Relaxed crystal structures

B2O3 (Pbcn), relaxed in PBE0:
{"group": "Pbcn", "cell": {"a": 7.831, "b": 4.619, "c": 4.13}, "sites": [["B", "8d", 0.1657, 0.1572, 0.1991], ["O", "4c", 0, 0.2417, 0.25], ["O", "8d", 0.2884, 0.3715, 0.3489]]}

Ba2O(O2) (Pbcn), relaxed in r2SCAN:
{"group": "Pbcn", "cell": {"a": 6.843, "b": 7.426, "c": 7.452}, "sites": [["Ba", "8d", 0.2545, 0.3801, 0.3731], ["O", "4c", 0, 0.126, 0.25], ["O", "8d", 0.0412, 0.6327, 0.1592]]}

Ba2O(O2) (Pbcn), relaxed in r2SCAN:
{"group": "Pbcn", "cell": {"a": 4.106, "b": 6.729, "c": 13.552}, "sites": [["Ba", "8d", -0.0851, 0.2991, 0.1276], ["O", "4c", 0, 0.6201, 0.25], ["O", "8d", 0.1311, 0.9604, 0.0306]]}

Cr2O3 (Pbcn), relaxed in r2SCAN:
{"group": "Pbcn", "cell": {"a": 7.173, "b": 5.018, "c": 5.194}, "sites": [["Cr", "8d", 0.1045, 0.2504, 0.0361], ["O", "4c", 0, 0.9469, 0.25], ["O", "8d", 0.1525, 0.3917, 0.3959]]}

Bi2O3 (Pbcn), relaxed in r2SCAN:
{"group": "Pbcn", "cell": {"a": 12.097, "b": 5.289, "c": 5.513}, "sites": [["Bi", "8d", 0.1248, 0.2051, 0.0535], ["O", "4c", 0, -0.0463, 0.25], ["O", "8d", 0.2006, 0.1166, 0.4099]]}

Mn2O3 (Pbcn), relaxed in r2SCAN:
{"group": "Pbcn", "cell": {"a": 8.144, "b": 4.775, "c": 5.055}, "sites": [["Mn", "8d", 0.1144, 0.2466, 0.0371], ["O", "4c", 0, 0.9504, 0.25], ["O", "8d", 0.163, 0.4118, 0.3707]]}
